Relaxed structures: Fm-3m Rb2Se(111) on I-42d CuInS2(103)

4 cells of Rb2Se(111) on 2 of CuInS2(103), with [10-1] along [010]; the film is strained by +1.5% and −2.7% in the plane and +0.7% along its normal. The learned potential PET-MAD placed the film on the substrate, for up to three pairs of terminations. DFT then relaxed up to 6 Å on each side of the interface, with the rest of the substrate held and the rest of the film rigid, and the same atoms of each slab alone.

The interface (32 Cu, 32 In, 32 Rb, 64 S and 16 Se atoms), relaxed in r2SCAN+rVV10:
176
Lattice="5.4971 0 0 0 19.8802 0 0 0 56" pbc="T T F"
S 1.48 9.697 7.052
S 4.228 19.637 7.052
Cu 2.813 1.105 7.837
S 1.555 6.146 7.826
Cu 0.065 11.045 7.837
S 4.303 16.087 7.826
Cu 0.409 8.055 8.173
Cu 3.158 17.995 8.173
In 0.388 4.387 8.854
In 3.136 14.327 8.854
In 5.398 0.118 9.149
S 1.416 2.138 9.054
In 2.65 10.058 9.149
S 4.165 12.078 9.054
S 4.122 8.059 9.555
S 1.374 17.999 9.555
Cu 2.554 6.288 9.862
Cu 5.303 16.228 9.862
S 3.955 4.421 10.393
S 1.206 14.361 10.393
Cu 2.846 2.458 10.858
Cu 0.097 12.398 10.858
S 4.157 0.634 11.278
S 1.408 10.574 11.278
In 5.477 8.569 11.561
In 2.728 18.509 11.561
S 1.538 6.65 11.928
S 4.286 16.59 11.928
In 0 4.74 12.344
In 2.748 14.681 12.344
S 1.374 2.693 12.638
S 4.123 12.633 12.638
Cu 0 0.91 13.111
Cu 2.748 10.85 13.111
S 3.963 8.935 13.495
S 1.215 18.875 13.495
Cu 2.748 7.02 13.879
Cu 0 16.96 13.879
S 4.123 5.238 14.351
S 1.374 15.178 14.351
In 2.748 3.19 14.646
In 0 13.13 14.646
S 4.282 1.275 15.03
S 1.534 11.215 15.03
In 0 9.3 15.413
In 2.748 19.241 15.413
S 1.374 7.253 15.708
S 4.123 17.193 15.708
Cu 0 5.47 16.181
Cu 2.748 15.41 16.181
S 1.215 3.555 16.565
S 3.963 13.495 16.565
Cu 0 1.64 16.948
Cu 2.748 11.58 16.948
S 4.123 9.798 17.421
S 1.374 19.738 17.421
In 2.748 7.75 17.716
In 0 17.69 17.716
S 4.282 5.835 18.1
S 1.534 15.775 18.1
In 2.748 3.92 18.483
In 0 13.86 18.483
S 4.123 1.873 18.778
S 1.374 11.813 18.778
Cu 2.748 0.09 19.251
Cu 0 10.03 19.251
S 1.215 8.115 19.635
S 3.963 18.055 19.635
Cu 0 6.2 20.018
Cu 2.748 16.14 20.018
S 1.374 4.418 20.491
S 4.123 14.358 20.491
In 0 2.37 20.786
In 2.748 12.31 20.786
S 1.534 0.455 21.17
S 4.282 10.395 21.17
In 2.748 8.48 21.553
In 0 18.42 21.553
S 4.123 6.433 21.848
S 1.374 16.373 21.848
Cu 2.748 4.65 22.321
Cu 0 14.59 22.321
S 3.963 2.735 22.705
S 1.215 12.675 22.705
Cu 2.748 0.82 23.088
Cu 0 10.76 23.088
S 1.374 8.978 23.561
S 4.123 18.918 23.561
In 0 6.93 23.856
In 2.748 16.87 23.856
S 1.534 5.015 24.239
S 4.282 14.955 24.239
In 0 3.1 24.623
In 2.748 13.04 24.623
S 1.374 1.053 24.918
S 4.123 10.993 24.918
Cu 2.748 9.21 25.391
Cu 0 19.15 25.391
S 4.002 7.314 25.801
S 1.187 17.229 25.755
Cu 2.75 5.424 26.192
Cu 5.494 15.308 26.211
S 4.042 3.545 26.625
S 1.334 13.464 26.637
In 2.555 1.573 27.067
In 5.38 11.462 27.051
S 4.212 19.6 27.184
S 1.617 9.675 27.252
In 0.126 7.816 27.701
In 2.723 17.744 27.68
S 3.818 15.458 27.814
S 1.157 5.521 27.909
Cu 2.769 13.461 28.488
Cu 5.243 3.76 28.606
S 1.084 1.934 29.02
In 3.306 5.707 29.043
In 0.335 15.659 29.097
Cu 5.215 0.1 29.212
Cu 2.849 9.885 29.229
S 4.146 11.788 29.156
S 1.057 17.952 29.482
S 4.097 7.934 29.603
S 1.643 14.122 30.388
S 4.219 4.12 30.637
S 1.242 9.632 30.814
S 3.588 19.829 30.792
In 2.703 2.173 31.101
In 0.734 11.939 31.162
Rb 1.116 6.329 32.025
Rb 2.875 16.654 32.037
Rb 0.646 19.57 32.333
Rb 3.859 10 32.567
Se 1.736 2.578 33.432
Se 0.987 12.203 33.71
Se 3.975 7.155 34.004
Se 5.477 17.027 34.137
Rb 4.462 4.048 34.704
Rb 3.982 14.109 34.811
Rb 1.28 8.86 34.96
Rb 2.579 19.011 35.08
Rb 1.706 2.216 37.259
Rb 4.455 7.186 37.259
Rb 1.706 12.156 37.259
Rb 4.455 17.127 37.259
Se 4.454 3.897 38.432
Se 1.705 8.867 38.432
Se 4.454 13.837 38.432
Se 1.705 18.808 38.432
Rb 4.451 0.609 39.608
Rb 1.703 5.579 39.608
Rb 4.451 10.549 39.608
Rb 1.703 15.519 39.608
Rb 4.455 3.873 41.905
Rb 1.706 8.843 41.905
Rb 4.455 13.813 41.905
Rb 1.706 18.783 41.905
Se 4.454 0.584 43.078
Se 1.705 5.554 43.078
Se 4.454 10.524 43.078
Se 1.705 15.494 43.078
Rb 1.703 2.265 44.253
Rb 4.451 7.235 44.253
Rb 1.703 12.205 44.253
Rb 4.451 17.175 44.253
Rb 4.454 0.536 46.531
Rb 1.706 5.506 46.531
Rb 4.454 10.476 46.531
Rb 1.706 15.446 46.531
Se 1.703 2.22 47.759
Se 4.452 7.189 47.759
Se 1.703 12.16 47.759
Se 4.452 17.13 47.759
Rb 4.45 3.882 48.979
Rb 1.701 8.852 48.979
Rb 4.45 13.822 48.979
Rb 1.701 18.793 48.979

The strained slab of Fm-3m Rb2Se(111) alone (32 Rb and 16 Se atoms), relaxed in r2SCAN+rVV10:
48
Lattice="5.4971 0 0 0 19.8802 0 0 0 30.24" pbc="T T F"
Rb 4.442 0.597 6.966
Rb 1.692 5.568 6.971
Rb 4.442 10.54 6.973
Rb 1.696 15.508 6.968
Se 1.694 2.268 8.133
Se 4.442 7.24 8.135
Se 1.694 12.211 8.136
Se 4.445 17.179 8.133
Rb 4.443 3.948 9.343
Rb 1.695 8.921 9.344
Rb 4.444 13.892 9.345
Rb 1.697 18.859 9.343
Rb 1.708 2.21 11.628
Rb 4.457 7.18 11.628
Rb 1.708 12.15 11.628
Rb 4.457 17.12 11.628
Se 4.456 3.891 12.801
Se 1.707 8.861 12.801
Se 4.456 13.831 12.801
Se 1.707 18.802 12.801
Rb 4.453 0.603 13.976
Rb 1.705 5.573 13.976
Rb 4.453 10.543 13.976
Rb 1.705 15.513 13.976
Rb 4.457 3.867 16.274
Rb 1.708 8.837 16.274
Rb 4.457 13.807 16.274
Rb 1.708 18.777 16.274
Se 4.456 0.578 17.447
Se 1.707 5.548 17.447
Se 4.456 10.518 17.447
Se 1.707 15.488 17.447
Rb 1.705 2.259 18.622
Rb 4.453 7.229 18.622
Rb 1.705 12.199 18.622
Rb 4.453 17.169 18.622
Rb 4.457 0.53 20.899
Rb 1.708 5.5 20.899
Rb 4.457 10.47 20.899
Rb 1.708 15.44 20.899
Se 1.705 2.213 22.128
Se 4.454 7.184 22.128
Se 1.705 12.154 22.128
Se 4.454 17.124 22.128
Rb 4.452 3.876 23.348
Rb 1.703 8.847 23.348
Rb 4.452 13.816 23.348
Rb 1.703 18.787 23.348

The interface (32 Cu, 32 In, 32 Rb, 64 S and 16 Se atoms), relaxed in r2SCAN+rVV10:
176
Lattice="5.4971 0 0 0 19.8802 0 0 0 56" pbc="T T F"
S 1.615 1.602 6.855
S 4.363 11.542 6.855
S 4.259 7.577 7.67
S 1.511 17.517 7.67
In 3.168 9.812 7.805
In 0.419 19.752 7.805
S 4.051 3.594 8.557
S 1.302 13.534 8.557
In 3.095 5.795 8.785
In 0.346 15.735 8.785
Cu 2.523 1.773 8.881
Cu 5.271 11.713 8.881
S 1.226 9.82 9.359
S 3.974 19.76 9.359
Cu 5.376 7.92 9.652
Cu 2.628 17.86 9.652
S 1.232 6.123 10.311
S 3.981 16.063 10.311
In 5.492 3.933 10.512
In 2.744 13.873 10.512
S 1.545 2.067 10.949
S 4.294 12.007 10.949
In 5.454 0.182 11.322
In 2.705 10.123 11.322
S 4.119 8.098 11.598
S 1.37 18.038 11.598
Cu 2.752 6.288 12.049
Cu 0.004 16.229 12.049
S 3.963 4.375 12.469
S 1.215 14.316 12.469
Cu 2.748 2.46 12.853
Cu 0 12.4 12.853
S 4.123 0.678 13.325
S 1.374 10.618 13.325
In 0 8.57 13.62
In 2.748 18.511 13.62
S 1.534 6.655 14.004
S 4.282 16.595 14.004
In 0 4.74 14.388
In 2.748 14.681 14.388
S 1.374 2.693 14.682
S 4.123 12.633 14.682
Cu 0 0.91 15.155
Cu 2.748 10.85 15.155
S 3.963 8.935 15.539
S 1.215 18.875 15.539
Cu 2.748 7.02 15.923
Cu 0 16.96 15.923
S 4.123 5.238 16.395
S 1.374 15.178 16.395
In 2.748 3.19 16.69
In 0 13.13 16.69
S 4.282 1.275 17.074
S 1.534 11.215 17.074
In 0 9.3 17.457
In 2.748 19.241 17.457
S 1.374 7.253 17.752
S 4.123 17.193 17.752
Cu 0 5.47 18.225
Cu 2.748 15.41 18.225
S 1.215 3.555 18.609
S 3.963 13.495 18.609
Cu 0 1.64 18.992
Cu 2.748 11.58 18.992
S 4.123 9.798 19.465
S 1.374 19.738 19.465
In 2.748 7.75 19.76
In 0 17.69 19.76
S 4.282 5.835 20.144
S 1.534 15.775 20.144
In 2.748 3.92 20.527
In 0 13.86 20.527
S 4.123 1.873 20.822
S 1.374 11.813 20.822
Cu 2.748 0.09 21.295
Cu 0 10.03 21.295
S 1.215 8.115 21.679
S 3.963 18.055 21.679
Cu 0 6.2 22.062
Cu 2.748 16.14 22.062
S 1.374 4.418 22.535
S 4.123 14.358 22.535
In 0 2.37 22.83
In 2.748 12.31 22.83
S 1.534 0.455 23.214
S 4.282 10.395 23.214
In 2.748 8.48 23.597
In 0 18.42 23.597
S 4.123 6.433 23.892
S 1.374 16.373 23.892
Cu 2.748 4.65 24.365
Cu 0 14.59 24.365
S 3.963 2.735 24.749
S 1.215 12.675 24.749
Cu 2.748 0.82 25.132
Cu 0 10.76 25.132
S 1.374 8.978 25.605
S 4.123 18.918 25.605
In 2.739 16.85 25.843
In 5.481 6.926 25.857
S 1.57 5.057 26.295
S 4.276 14.954 26.296
In 0.071 3.086 26.635
In 2.698 13.037 26.721
S 1.427 1.029 26.966
S 4.117 11.012 26.961
Cu 2.692 9.259 27.518
Cu 5.475 19.143 27.521
S 3.987 7.331 27.832
S 1.3 17.241 27.838
Cu 2.63 5.438 28.342
Cu 5.319 15.409 28.345
S 4.187 3.682 28.589
S 1.256 13.573 28.674
In 2.886 1.561 28.962
In 3.524 17.499 28.976
In 0.61 7.521 29.118
In 5.281 11.521 29.132
S 1.552 9.746 29.48
S 4.554 19.674 29.628
Cu 0.57 3.829 29.795
Cu 3.1 13.817 29.968
S 1.575 5.735 30.365
S 4.229 15.671 30.361
S 1.524 2.087 30.854
S 3.818 11.979 31.035
Cu 0.179 0.474 31.554
Cu 2.106 10.691 31.587
Rb 3.64 7.888 32.178
Rb 0.651 13.888 32.429
Rb 3.046 18.107 32.593
Rb 0.452 3.895 33.118
Se 1 9.995 33.471
Se 0.196 0.001 33.815
Se 3.309 15.102 34.101
Se 3.262 5.287 34.204
Rb 3.663 11.785 34.662
Rb 3.054 1.864 34.834
Rb 0.602 7.04 35.188
Rb 0.521 16.706 35.205
Rb 0.597 0.135 37.422
Rb 3.346 5.105 37.422
Rb 0.597 10.075 37.422
Rb 3.346 15.045 37.422
Se 3.345 1.816 38.595
Se 0.597 6.786 38.595
Se 3.345 11.756 38.595
Se 0.597 16.726 38.595
Rb 0.594 3.497 39.77
Rb 3.342 8.467 39.77
Rb 0.594 13.437 39.77
Rb 3.342 18.407 39.77
Rb 3.346 1.792 42.068
Rb 0.597 6.762 42.068
Rb 3.346 11.732 42.068
Rb 0.597 16.702 42.068
Se 0.597 3.473 43.241
Se 3.345 8.443 43.241
Se 0.597 13.413 43.241
Se 3.345 18.383 43.241
Rb 0.594 0.184 44.416
Rb 3.342 5.154 44.416
Rb 0.594 10.124 44.416
Rb 3.342 15.094 44.416
Rb 0.597 3.425 46.693
Rb 3.346 8.395 46.693
Rb 0.597 13.365 46.693
Rb 3.346 18.335 46.693
Se 0.594 0.138 47.922
Se 3.343 5.108 47.922
Se 0.594 10.078 47.922
Se 3.343 15.048 47.922
Rb 3.341 1.801 49.142
Rb 0.592 6.771 49.142
Rb 3.341 11.741 49.142
Rb 0.592 16.711 49.142
